Relaxed structures from a DFT study of these cases:
- (cyclopentadienyl)tris(dimethylamido)hafnium adsorbed on a full inhibitor layer of butanoic acid (bound by nPrCOOH + NH2* → C4H7O2* + NH3; 4.3 per nm²) on amorphous Si3N4 with 4.3 NH2 and 4.3 NH per nm²
- the reaction N-H* + HfCp(NMe2)3 → N-Hf(C5H5)(NMe2)2* + HNMe2 (HfCp(NMe2)3 = (cyclopentadienyl)tris(dimethylamido)hafnium) at a full inhibitor layer of butanoic acid (bound by nPrCOOH + NH2* → C4H7O2* + NH3; 4.3 per nm²) on amorphous Si3N4 with 4.3 NH2 and 4.3 NH per nm²
- the reaction [C4H7O2]* + HfCp(NMe2)3 → NMe2* + [C4H7O2]Hf(C5H5)(NMe2)2 (HfCp(NMe2)3 = (cyclopentadienyl)tris(dimethylamido)hafnium) at a full inhibitor layer of butanoic acid (bound by nPrCOOH + NH2* → C4H7O2* + NH3; 4.3 per nm²) on amorphous Si3N4 with 4.3 NH2 and 4.3 NH per nm²
- (cyclopentadienyl)tris(dimethylamido)hafnium adsorbed on a full inhibitor layer of butanoic acid (bound by nPrCOOH + NH2* → C4H7O2* + NH3; 4.3 per nm²), less one molecule per cell, on amorphous Si3N4 with 4.3 NH2 and 4.3 NH per nm²
- the reaction N-H* + HfCp(NMe2)3 → N-Hf(C5H5)(NMe2)2* + HNMe2 (HfCp(NMe2)3 = (cyclopentadienyl)tris(dimethylamido)hafnium) at a full inhibitor layer of butanoic acid (bound by nPrCOOH + NH2* → C4H7O2* + NH3; 4.3 per nm²), less one molecule per cell, on amorphous Si3N4 with 4.3 NH2 and 4.3 NH per nm²
- the reaction [C4H7O2]* + HfCp(NMe2)3 → NMe2* + [C4H7O2]Hf(C5H5)(NMe2)2 (HfCp(NMe2)3 = (cyclopentadienyl)tris(dimethylamido)hafnium) at a full inhibitor layer of butanoic acid (bound by nPrCOOH + NH2* → C4H7O2* + NH3; 4.3 per nm²), less one molecule per cell, on amorphous Si3N4 with 4.3 NH2 and 4.3 NH per nm²

They can include metastable forms and reference structures, such as a clean host or a free molecule. Learned potentials proposed many of the starting structures, and made any amorphous part.

A slab (C27H71HfN45O8Si31), relaxed in r2SCAN+rVV10 with the first 39 atoms held:
183
Lattice="10.7284 0 0 0.5929 10.8538 0 0 0 30" pbc="T T F"
H 2.188 4.547 6
H 5.754 2.33 6.18
H 10.494 4.261 6.169
H 3.997 7.335 6.398
H 6.981 8.052 6.418
H 3.483 2.948 6.589
H 6.258 10.457 6.727
H 5.228 4.859 6.786
Si 1.007 4.577 6.898
H 1.956 8.568 7.009
H 10.335 1.802 7.178
N 3.734 6.919 7.282
Si 5.192 1.868 7.478
N 3.711 2.662 7.536
N 8.811 6.255 7.483
H 2.967 10.382 7.474
N 5.474 0.144 7.553
H 8.732 0.884 7.606
H 11.187 8.916 7.608
N 0.959 6.191 7.706
Si 7.428 7.49 7.714
N 8.138 0.096 7.828
Si 4.791 5.75 7.882
Si 2.231 7.385 7.867
N 10.335 8.554 8.019
N 1.193 3.546 8.275
Si 10.277 6.88 8.401
N 3.258 10.443 8.433
Si 10.619 2.415 8.501
N 6.178 6.616 8.522
Si 6.697 0.455 8.707
N 6.376 2.136 8.839
Si 2.889 3.427 8.774
Si 9.291 9.658 8.783
Si 8.696 4.95 8.914
N 7.897 8.588 8.904
N 9.094 3.269 8.985
N 3.942 4.813 9.137
N 2.371 7.853 9.543
Si 2.263 0.796 9.613
N 0.545 1.144 9.56
Si 3.478 9.262 9.637
Si 7.49 3.034 9.839
N 9.802 5.958 9.787
N 7.27 4.742 9.884
N 3.085 2.263 9.991
N 4.977 8.644 10.026
Si 6.635 8.92 10.037
Si 6.418 6.198 10.216
N 7.107 10.531 10.339
N 9.648 10.536 10.302
Si 3.932 5.084 10.828
N 3.411 10.562 10.811
Si 10.523 0.277 10.894
Si 1.963 7.067 11.103
N 7.025 7.592 11.098
N 5.004 6.288 11.233
N 2.301 5.338 11.268
N 7.754 2.471 11.47
Si 10.031 5.752 11.453
Si 8.436 10.328 11.496
Si 3.665 2.45 11.609
N 4.666 3.788 11.629
Si 4.699 7.938 11.633
N 0.961 9.695 11.614
N 11.107 7.059 11.746
N 10.528 4.12 11.838
N 3.029 7.995 12.142
N 4.74 1.251 12.176
N 10.471 1.377 12.259
Si 9.408 2.788 12.315
Si 1.452 4.238 12.327
N 8.966 8.854 12.324
Si 4.367 10.703 12.262
Si 10.638 8.576 12.422
Si 6.437 1.712 12.487
N 8.695 6.001 12.488
Si 7.948 7.5 12.501
N 2.219 2.696 12.557
H 4.892 4.105 12.569
N 5.263 9.275 12.612
Si 2.132 9.362 12.847
N 7.396 0.371 12.881
Si 1.262 1.393 13.183
H 8.61 5.328 13.25
N 2.929 10.84 13.32
H 5.558 9.142 13.57
H 7.849 10.684 13.722
O 6.231 2.693 13.849
N 8.997 3.304 13.897
O 1.395 4.937 13.879
N 0.847 8.806 13.872
O 3.626 5.16 14.042
O 7.105 7.665 13.96
H 8.3 2.811 14.432
H 9.796 3.504 14.488
C 2.52 5.278 14.526
H 0.903 8.091 14.582
O 0.746 1.71 14.728
H 3.947 7.799 14.774
C 5.726 2.156 14.985
O 5.522 0.967 15.107
C 7.813 7.88 15.096
O 8.967 7.54 15.214
H 4.577 3.732 15.684
H 6.385 9.337 15.667
C 1.547 1.61 15.821
C 3.593 7.941 15.798
H 2.649 8.486 15.754
C 2.273 5.783 15.917
H 1.333 6.34 15.94
C 5.465 3.192 16.03
H 6.282 3.92 16.002
H 1.644 10.44 15.988
O 2.401 2.428 16.059
H 9.509 9.929 16.097
H 10.003 5.543 16.233
C 7.005 8.577 16.153
H 7.582 0.23 16.266
H 4.297 8.584 16.323
H 4.345 6.019 16.417
H 2.099 4.881 16.515
C 3.42 6.598 16.494
H 6.305 7.829 16.546
C 1.198 0.427 16.672
C 8.749 10.311 16.782
C 9.652 4.911 17.035
H 0.201 0.626 17.088
H 3.213 0.14 17.327
H 7.57 5.632 17.313
H 10.412 7.739 17.252
C 7.825 9.201 17.272
H 4.544 1.797 17.355
C 5.249 2.624 17.422
H 1.374 8.242 17.38
H 0.682 3.62 17.508
C 8.357 4.947 17.594
H 3.224 6.743 17.56
H 9.26 10.788 17.622
C 10.386 3.9 17.707
C 2.211 0.12 17.766
H 6.193 2.212 17.795
H 8.392 8.424 17.792
C 0.454 8.066 17.955
H 7.12 9.612 18.002
H 3.715 4.003 18.062
H 2.637 9.952 18.114
C 4.712 3.681 18.375
H 5.348 4.57 18.387
H 10.873 9.047 18.354
H 2.293 2.105 18.633
C 8.285 3.957 18.607
C 9.536 3.304 18.669
C 2.131 1.074 18.949
N 0.661 7.106 19.018
H 7.436 3.747 19.239
H 1.148 1.014 19.426
H 9.808 2.515 19.354
H 4.637 3.306 19.398
Hf 9.969 5.684 19.444
H 2.674 7.676 19.374
H 6.655 5.861 19.545
H 6.571 7.632 19.526
H 2.881 0.835 19.706
C 1.716 7.551 19.903
H 1.555 4.057 20.022
C 6.984 6.76 20.061
N 8.424 6.823 20.146
H 1.48 8.535 20.347
H 8.47 8.934 20.369
H 1.866 6.842 20.718
C 8.817 8.021 20.877
C 1.177 4.075 21.05
H 9.902 8.084 20.979
H 6.524 6.757 21.06
N 10.744 4.933 21.163
H 0.959 3.035 21.34
H 2.001 4.428 21.687
H 8.384 8.026 21.888
C 10.258 5.004 22.521
H 9.385 5.655 22.578
H 9.971 4.013 22.904
H 0.3 5.399 23.202

A slab (C27H71HfN45O8Si31), relaxed in r2SCAN+rVV10 with the first 39 atoms held:
183
Lattice="10.7284 0 0 0.5929 10.8538 0 0 0 30" pbc="T T F"
H 2.188 4.547 6
H 5.754 2.33 6.18
H 10.494 4.261 6.169
H 3.997 7.335 6.398
H 6.981 8.052 6.418
H 3.483 2.948 6.589
H 6.258 10.457 6.727
H 5.228 4.859 6.786
Si 1.007 4.577 6.898
H 1.956 8.568 7.009
H 10.335 1.802 7.178
N 3.734 6.919 7.282
Si 5.192 1.868 7.478
N 3.711 2.662 7.536
N 8.811 6.255 7.483
H 2.967 10.382 7.474
N 5.474 0.144 7.553
H 8.732 0.884 7.606
H 11.187 8.916 7.608
N 0.959 6.191 7.706
Si 7.428 7.49 7.714
N 8.138 0.096 7.828
Si 4.791 5.75 7.882
Si 2.231 7.385 7.867
N 10.335 8.554 8.019
N 1.193 3.546 8.275
Si 10.277 6.88 8.401
N 3.258 10.443 8.433
Si 10.619 2.415 8.501
N 6.178 6.616 8.522
Si 6.697 0.455 8.707
N 6.376 2.136 8.839
Si 2.889 3.427 8.774
Si 9.291 9.658 8.783
Si 8.696 4.95 8.914
N 7.897 8.588 8.904
N 9.094 3.269 8.985
N 3.942 4.813 9.137
N 2.371 7.853 9.543
Si 2.263 0.797 9.613
N 0.545 1.144 9.56
Si 3.478 9.262 9.637
Si 7.49 3.034 9.838
N 9.802 5.958 9.787
N 7.27 4.742 9.883
N 3.085 2.263 9.991
N 4.977 8.644 10.026
Si 6.636 8.92 10.037
Si 6.418 6.197 10.216
N 7.107 10.531 10.34
N 9.648 10.536 10.302
Si 3.932 5.084 10.829
N 3.412 10.562 10.811
Si 10.524 0.277 10.894
Si 1.962 7.067 11.103
N 7.025 7.592 11.098
N 5.004 6.288 11.233
N 2.3 5.338 11.267
N 7.755 2.471 11.469
Si 10.031 5.752 11.453
Si 8.436 10.329 11.497
Si 3.665 2.45 11.609
N 4.666 3.788 11.629
Si 4.699 7.938 11.633
N 0.961 9.694 11.614
N 11.107 7.059 11.746
N 10.528 4.12 11.837
N 3.028 7.995 12.142
N 4.741 1.251 12.177
N 10.472 1.376 12.26
Si 9.408 2.787 12.315
Si 1.452 4.237 12.327
N 8.966 8.854 12.325
Si 4.367 10.702 12.263
Si 10.638 8.576 12.422
Si 6.438 1.712 12.487
N 8.694 6 12.488
Si 7.948 7.499 12.501
N 2.219 2.696 12.557
H 4.892 4.106 12.569
N 5.263 9.275 12.613
Si 2.132 9.361 12.848
N 7.397 0.372 12.882
Si 1.262 1.392 13.184
H 8.61 5.33 13.252
N 2.929 10.84 13.32
H 5.563 9.143 13.569
H 7.851 10.686 13.724
O 6.232 2.697 13.846
N 9.001 3.302 13.898
O 1.393 4.936 13.879
N 0.847 8.806 13.872
O 3.623 5.162 14.04
O 7.105 7.663 13.96
H 8.315 2.799 14.439
H 9.801 3.511 14.483
C 2.518 5.279 14.525
H 0.901 8.093 14.584
O 0.747 1.709 14.729
H 3.937 7.806 14.773
C 5.734 2.163 14.986
O 5.533 0.973 15.113
C 7.811 7.872 15.098
O 8.965 7.529 15.217
H 4.59 3.743 15.687
H 6.386 9.331 15.673
C 1.551 1.614 15.822
C 3.588 7.943 15.798
H 2.643 8.488 15.761
C 2.271 5.783 15.916
H 1.332 6.341 15.941
C 5.479 3.2 16.031
H 6.298 3.926 15.999
H 1.647 10.445 15.997
O 2.407 2.431 16.053
H 9.503 9.921 16.111
C 7.002 8.566 16.156
H 7.576 0.22 16.292
H 10 5.533 16.254
H 4.294 8.586 16.322
H 4.345 6.02 16.406
H 2.098 4.881 16.514
C 3.42 6.598 16.491
H 6.299 7.818 16.542
C 1.203 0.434 16.678
C 8.743 10.297 16.801
H 0.208 0.634 17.098
C 9.655 4.903 17.061
H 3.221 0.146 17.325
H 7.571 5.618 17.348
H 10.421 7.735 17.283
C 7.82 9.182 17.282
H 4.559 1.807 17.359
C 5.266 2.634 17.424
H 1.386 8.233 17.395
H 0.692 3.619 17.53
C 8.362 4.936 17.627
H 3.23 6.739 17.558
H 9.256 10.766 17.644
C 10.396 3.895 17.732
C 2.22 0.13 17.769
H 6.21 2.222 17.794
H 8.389 8.401 17.794
C 0.471 8.059 17.978
H 7.115 9.586 18.015
H 3.734 4.014 18.067
H 2.646 9.964 18.123
C 4.731 3.692 18.377
H 5.367 4.581 18.388
H 10.896 9.04 18.382
H 2.317 2.119 18.624
C 8.299 3.95 18.644
C 9.553 3.302 18.701
C 2.15 1.091 18.947
N 0.686 7.096 19.038
H 7.454 3.739 19.281
H 1.168 1.04 19.428
H 9.83 2.517 19.389
H 4.658 3.317 19.4
H 2.706 7.655 19.368
Hf 9.986 5.685 19.466
H 6.687 5.84 19.627
H 6.574 7.607 19.551
H 2.901 0.852 19.703
C 1.754 7.535 19.91
H 1.55 3.999 20.058
C 7.013 6.761 20.105
N 8.454 6.85 20.155
H 8.455 8.965 20.32
H 1.529 8.519 20.358
H 1.91 6.824 20.722
C 8.841 8.075 20.84
H 9.928 8.167 20.903
C 1.181 4.055 21.088
H 6.577 6.784 21.115
N 10.763 4.935 21.185
H 0.949 3.029 21.414
H 2.016 4.414 21.709
H 8.441 8.099 21.865
C 10.281 5.039 22.543
H 9.417 5.702 22.59
H 9.982 4.059 22.947
H 0.329 5.439 23.214

A slab (C16H48N42O8Si31), relaxed in r2SCAN+rVV10 with the first 39 atoms held:
145
Lattice="10.7284 0 0 0.5929 10.8538 0 0 0 27.5" pbc="T T F"
H 2.188 4.547 6
H 5.754 2.33 6.18
H 10.494 4.261 6.169
H 3.997 7.335 6.398
H 6.981 8.052 6.417
H 3.483 2.948 6.589
H 6.258 10.457 6.727
H 5.228 4.859 6.786
Si 1.007 4.577 6.898
H 1.956 8.568 7.009
H 10.335 1.802 7.178
N 3.734 6.919 7.282
Si 5.192 1.868 7.478
N 3.711 2.662 7.536
N 8.811 6.255 7.483
H 2.967 10.382 7.474
N 5.474 0.144 7.553
H 8.732 0.884 7.605
H 11.187 8.916 7.608
N 0.959 6.191 7.706
Si 7.428 7.49 7.714
N 8.138 0.096 7.828
Si 4.791 5.75 7.882
Si 2.231 7.385 7.867
N 10.335 8.554 8.019
N 1.193 3.546 8.275
Si 10.277 6.88 8.401
N 3.258 10.443 8.433
Si 10.619 2.415 8.501
N 6.178 6.616 8.522
Si 6.697 0.455 8.707
N 6.376 2.136 8.839
Si 2.889 3.427 8.774
Si 9.291 9.658 8.783
Si 8.696 4.95 8.914
N 7.897 8.588 8.904
N 9.094 3.269 8.985
N 3.942 4.813 9.137
N 2.371 7.853 9.543
Si 2.26 0.797 9.614
N 0.54 1.142 9.565
Si 3.479 9.261 9.637
Si 7.493 3.033 9.836
N 9.801 5.961 9.783
N 7.27 4.74 9.883
N 3.079 2.267 9.996
N 4.978 8.645 10.029
Si 6.638 8.919 10.036
Si 6.42 6.198 10.214
N 7.107 10.531 10.342
N 9.648 10.524 10.312
Si 3.93 5.091 10.829
N 3.408 10.561 10.809
Si 10.524 0.27 10.903
Si 1.963 7.071 11.109
N 7.034 7.589 11.088
N 5.007 6.289 11.233
N 2.304 5.341 11.282
Si 10.034 5.747 11.446
N 7.757 2.464 11.465
Si 8.433 10.319 11.507
Si 3.664 2.454 11.612
N 4.654 3.799 11.647
Si 4.705 7.939 11.638
N 0.958 9.685 11.621
N 11.106 7.058 11.747
N 10.525 4.101 11.787
N 3.034 7.997 12.144
N 4.744 1.255 12.171
N 10.48 1.369 12.273
Si 9.414 2.784 12.305
Si 1.437 4.228 12.316
Si 4.372 10.704 12.254
Si 10.636 8.568 12.441
N 8.958 8.847 12.357
Si 6.442 1.712 12.484
N 8.705 5.993 12.485
Si 7.942 7.485 12.502
N 2.227 2.7 12.57
H 4.897 4.116 12.583
N 5.27 9.28 12.614
Si 2.135 9.359 12.846
N 7.393 0.371 12.889
Si 1.275 1.389 13.201
H 8.619 5.31 13.239
N 2.934 10.839 13.312
H 5.534 9.144 13.58
H 7.838 10.677 13.724
O 6.238 2.712 13.837
O 1.252 4.917 13.848
N 9.003 3.318 13.882
O 6.988 7.53 13.891
N 0.863 8.804 13.883
O 3.415 5.282 14.33
H 8.297 2.824 14.403
H 9.808 3.491 14.474
C 2.242 5.343 14.641
H 0.924 8.121 14.623
O 0.786 1.832 14.716
C 5.694 2.203 14.968
O 5.434 1.027 15.094
C 7.551 7.469 15.122
O 8.743 7.369 15.289
H 4.854 4.033 15.583
H 0.727 6.289 15.796
H 2.795 0.346 15.927
H 1.816 10.453 15.873
C 1.212 1.716 15.995
C 5.486 3.25 16.02
C 1.72 5.855 15.952
H 5.719 6.849 15.966
H 2.796 7.721 16.084
H 6.05 8.554 16.112
H 6.457 3.73 16.2
C 6.516 7.562 16.205
C 1.796 0.384 16.378
H 1.54 4.956 16.557
O 1.08 2.648 16.749
H 3.647 6.345 16.741
C 2.659 6.807 16.676
H 3.934 2.22 17.07
C 4.889 2.697 17.303
C 7.067 7.36 17.606
H 5.538 1.909 17.695
H 7.501 6.358 17.68
H 7.892 8.058 17.769
C 1.851 0.159 17.882
H 3.972 4.535 17.992
H 1.152 7.614 18.01
H 11.259 10.003 18.007
C 2.138 7.147 18.065
H 3.059 10.127 18.067
H 10.599 0.874 18.389
H 2.357 1.002 18.359
C 4.676 3.78 18.35
H 5.175 6.842 18.537
C 1.063 10.823 18.496
H 5.614 4.287 18.595
H 2.805 7.833 18.589
H 5.568 8.559 18.617
H 2.039 6.244 18.673
C 5.993 7.553 18.668
H 4.271 3.365 19.273
H 1.132 10.589 19.56
H 6.398 7.413 19.671

A slab (C16H48N42O8Si31), relaxed in r2SCAN+rVV10 with the first 39 atoms held:
145
Lattice="10.7284 0 0 0.5929 10.8538 0 0 0 27.5" pbc="T T F"
H 2.188 4.547 6
H 5.754 2.33 6.18
H 10.494 4.261 6.169
H 3.997 7.335 6.398
H 6.981 8.052 6.417
H 3.483 2.948 6.589
H 6.258 10.457 6.727
H 5.228 4.859 6.786
Si 1.007 4.577 6.898
H 1.956 8.568 7.009
H 10.335 1.802 7.178
N 3.734 6.919 7.282
Si 5.192 1.868 7.478
N 3.711 2.662 7.536
N 8.811 6.255 7.483
H 2.967 10.382 7.474
N 5.474 0.144 7.553
H 8.732 0.884 7.605
H 11.187 8.916 7.608
N 0.959 6.191 7.706
Si 7.428 7.49 7.714
N 8.138 0.096 7.828
Si 4.791 5.75 7.882
Si 2.231 7.385 7.867
N 10.335 8.554 8.019
N 1.193 3.546 8.275
Si 10.277 6.88 8.401
N 3.258 10.443 8.433
Si 10.619 2.415 8.501
N 6.178 6.616 8.522
Si 6.697 0.455 8.707
N 6.376 2.136 8.839
Si 2.889 3.427 8.774
Si 9.291 9.658 8.783
Si 8.696 4.95 8.914
N 7.897 8.588 8.904
N 9.094 3.269 8.985
N 3.942 4.813 9.137
N 2.371 7.853 9.543
Si 2.262 0.797 9.613
N 0.544 1.146 9.564
Si 3.478 9.261 9.635
Si 7.49 3.034 9.838
N 9.803 5.958 9.786
N 7.27 4.741 9.883
N 3.087 2.264 9.991
N 4.975 8.643 10.026
Si 6.635 8.918 10.035
Si 6.418 6.198 10.215
N 7.106 10.53 10.338
N 9.647 10.534 10.304
Si 3.933 5.087 10.829
N 3.411 10.561 10.807
Si 10.524 0.273 10.897
Si 1.962 7.072 11.109
N 7.029 7.589 11.089
N 5.005 6.29 11.234
N 2.307 5.342 11.282
N 7.751 2.474 11.472
Si 10.033 5.752 11.453
Si 8.434 10.322 11.496
Si 3.665 2.454 11.609
N 4.66 3.796 11.646
Si 4.7 7.941 11.636
N 0.962 9.685 11.604
N 11.106 7.062 11.747
N 10.528 4.114 11.823
N 4.741 1.255 12.172
N 3.03 7.994 12.154
N 10.473 1.369 12.27
Si 9.412 2.786 12.313
Si 1.449 4.234 12.328
N 8.957 8.849 12.333
Si 4.368 10.706 12.253
Si 10.633 8.578 12.427
Si 6.439 1.707 12.486
N 8.703 6.001 12.493
Si 7.94 7.492 12.5
N 2.22 2.695 12.554
H 4.864 4.11 12.594
N 5.265 9.283 12.606
Si 2.127 9.367 12.845
N 7.401 0.369 12.878
Si 1.268 1.393 13.19
H 8.605 5.317 13.243
N 2.929 10.843 13.309
H 5.562 9.154 13.563
H 7.855 10.679 13.716
O 6.234 2.656 13.88
N 8.998 3.314 13.892
O 1.354 4.962 13.857
O 7.013 7.595 13.903
N 0.84 8.837 13.872
O 3.554 4.888 14.299
H 8.313 2.801 14.423
H 9.805 3.506 14.475
C 2.432 5.242 14.599
H 0.852 8.186 14.641
O 0.775 1.837 14.703
C 5.778 2.068 15.005
O 5.547 0.877 15.074
C 7.61 7.779 15.107
O 8.792 7.608 15.278
H 2.323 7.121 15.475
C 2.125 6.091 15.801
H 6.238 9.216 15.795
H 3.069 0.708 15.926
C 1.364 1.932 15.919
H 4.643 3.529 15.974
H 1.063 6.022 16.042
H 2.165 10.674 15.987
C 5.603 3.024 16.145
H 6.359 3.811 16.064
H 5.777 7.566 16.143
C 6.633 8.252 16.145
C 2.078 0.697 16.398
O 1.261 2.952 16.552
H 4.048 5.769 16.688
C 3.002 5.785 17.007
H 2.759 4.781 17.364
H 4.885 1.538 17.509
C 5.637 2.331 17.5
C 7.235 8.413 17.531
H 8.127 9.039 17.455
H 6.604 1.832 17.623
H 3.052 7.813 17.779
C 2.184 0.624 17.916
H 7.576 7.439 17.895
C 2.804 6.803 18.121
H 5.898 10 18.144
H 0.999 10.273 18.205
H 3.483 10.684 18.176
H 2.603 1.56 18.293
H 0.131 1.158 18.354
H 1.766 6.819 18.463
C 6.239 9.026 18.504
C 0.836 0.354 18.573
H 4.404 3.74 18.594
H 5.358 8.391 18.623
C 5.398 3.292 18.655
H 6.128 4.105 18.654
H 3.434 6.578 18.983
H 6.682 9.171 19.491
H 5.475 2.776 19.614
H 0.929 0.278 19.657

A slab (C27H71HfN45O8Si31), relaxed in r2SCAN+rVV10 with the first 39 atoms held:
183
Lattice="10.7284 0 0 0.5929 10.8538 0 0 0 30" pbc="T T F"
H 2.188 4.547 6
H 5.754 2.33 6.18
H 10.494 4.261 6.169
H 3.997 7.335 6.398
H 6.981 8.052 6.417
H 3.483 2.948 6.589
H 6.258 10.457 6.727
H 5.228 4.859 6.786
Si 1.007 4.577 6.898
H 1.956 8.568 7.009
H 10.335 1.802 7.178
N 3.734 6.919 7.282
Si 5.192 1.868 7.478
N 3.711 2.662 7.536
N 8.811 6.255 7.483
H 2.967 10.382 7.474
N 5.474 0.144 7.553
H 8.732 0.884 7.606
H 11.187 8.916 7.608
N 0.959 6.191 7.706
Si 7.428 7.49 7.714
N 8.138 0.096 7.828
Si 4.791 5.75 7.882
Si 2.231 7.385 7.867
N 10.335 8.554 8.019
N 1.193 3.546 8.275
Si 10.277 6.88 8.401
N 3.258 10.443 8.433
Si 10.619 2.415 8.501
N 6.178 6.616 8.522
Si 6.697 0.455 8.707
N 6.376 2.136 8.839
Si 2.889 3.427 8.774
Si 9.291 9.658 8.783
Si 8.696 4.95 8.914
N 7.897 8.588 8.904
N 9.094 3.269 8.985
N 3.942 4.813 9.137
N 2.371 7.853 9.543
Si 2.248 0.791 9.611
N 0.536 1.163 9.59
Si 3.477 9.256 9.628
N 9.802 5.953 9.798
Si 7.497 3.032 9.874
N 7.274 4.74 9.889
N 3.071 2.257 9.981
N 4.975 8.643 10.026
Si 6.635 8.909 10.031
Si 6.42 6.191 10.214
N 7.099 10.522 10.327
N 9.637 10.583 10.31
Si 3.931 5.087 10.822
N 3.397 10.549 10.798
Si 10.507 0.317 10.933
Si 1.954 7.061 11.093
N 7.038 7.579 11.083
N 2.29 5.334 11.232
N 5.005 6.287 11.224
N 7.736 2.507 11.543
Si 10.029 5.75 11.474
Si 8.42 10.34 11.486
Si 3.677 2.451 11.574
N 4.68 3.784 11.6
Si 4.69 7.929 11.627
N 0.946 9.712 11.607
N 11.102 7.068 11.748
N 10.529 4.137 11.93
N 4.742 1.235 12.098
N 3.021 7.987 12.132
Si 4.381 10.69 12.217
Si 1.471 4.259 12.342
N 8.956 8.869 12.308
N 10.496 1.387 12.356
Si 10.63 8.587 12.422
Si 6.422 1.71 12.48
H 4.882 4.108 12.544
N 8.689 6.019 12.525
Si 7.93 7.522 12.504
N 2.254 2.712 12.563
Si 9.421 2.811 12.558
N 5.264 9.265 12.601
Si 2.135 9.359 12.813
N 7.348 0.353 12.884
Si 1.338 1.388 13.175
N 2.955 10.825 13.286
H 8.758 5.478 13.383
H 5.432 9.122 13.589
H 7.62 10.585 13.614
O 1.563 5.03 13.849
O 3.791 5.324 13.81
O 6.024 2.566 13.912
O 6.998 7.671 13.919
N 0.867 8.814 13.862
H 8.085 3.554 14.15
N 9.013 3.135 14.179
C 2.714 5.507 14.344
H 9.739 0.328 14.581
H 0.918 8.109 14.585
O 0.992 1.795 14.764
C 5.238 1.933 14.81
O 5.205 0.72 14.893
H 6.706 4.399 14.88
H 9.114 10.004 15.01
H 7.797 1.406 15.081
C 7.679 7.925 15.059
O 8.887 7.886 15.079
H 10.04 5.847 15.23
H 3.361 2.645 15.323
H 4.529 7 15.399
C 9.719 10.816 15.398
H 4.606 3.863 15.474
H 7.471 5.844 15.543
C 2.567 6.205 15.649
H 3.295 8.227 15.558
C 4.389 2.818 15.67
H 2.205 10.117 15.679
C 6.866 4.969 15.79
H 1.552 6.575 15.782
H 2.944 0.354 15.853
N 8.292 1.055 15.901
C 3.619 7.253 15.946
C 1.018 1.226 15.953
H 0.865 3.891 16.044
H 6.215 9.162 15.953
H 5.878 5.329 16.107
C 6.811 8.281 16.232
H 10.334 10.412 16.199
C 1.961 0.119 16.27
C 10.337 5.679 16.253
H 6.086 7.479 16.344
H 2.632 5.405 16.398
H 7.272 10.692 16.498
Hf 9.182 3.043 16.608
C 0.27 4.493 16.724
O 0.242 1.654 16.8
N 7.514 4.218 16.848
C 7.339 0.596 16.905
H 6.735 1.432 17.232
C 4.509 2.478 17.155
H 9.894 7.586 17.228
H 4.479 1.391 17.279
C 10.285 6.589 17.295
H 8.455 9.111 17.318
C 3.858 7.333 17.447
H 5.489 2.819 17.492
C 7.588 8.489 17.524
H 2.439 2.839 17.65
H 1.258 8.913 17.61
H 4.443 8.205 17.726
H 7.888 0.218 17.762
H 4.396 6.446 17.797
H 8.009 7.537 17.835
C 2.603 10.615 17.753
H 3.481 4.217 17.949
H 3.519 10.044 17.918
C 3.432 3.127 17.994
H 7.324 5.982 17.963
H 2.91 7.369 17.987
C 0.624 4.75 18.099
C 7.236 4.903 18.103
C 1.408 9.8 18.231
H 11.22 10.392 18.207
H 2.105 0.671 18.35
C 10.901 6.01 18.436
H 6.194 9.947 18.367
H 6.208 4.71 18.454
N 9.021 2.427 18.609
C 6.77 9.067 18.669
H 1.126 4.073 18.769
H 6.921 2.545 18.888
H 7.939 4.624 18.882
H 0.356 2.084 18.96
H 3.521 2.839 19.044
H 6.067 8.333 19.067
H 1.554 9.46 19.258
C 7.828 2.275 19.422
H 10.981 6.469 19.413
C 10.135 2.092 19.484
H 7.424 9.367 19.49
H 7.713 1.237 19.776
H 9.995 1.099 19.94
H 10.211 2.816 20.311
H 7.876 2.905 20.324
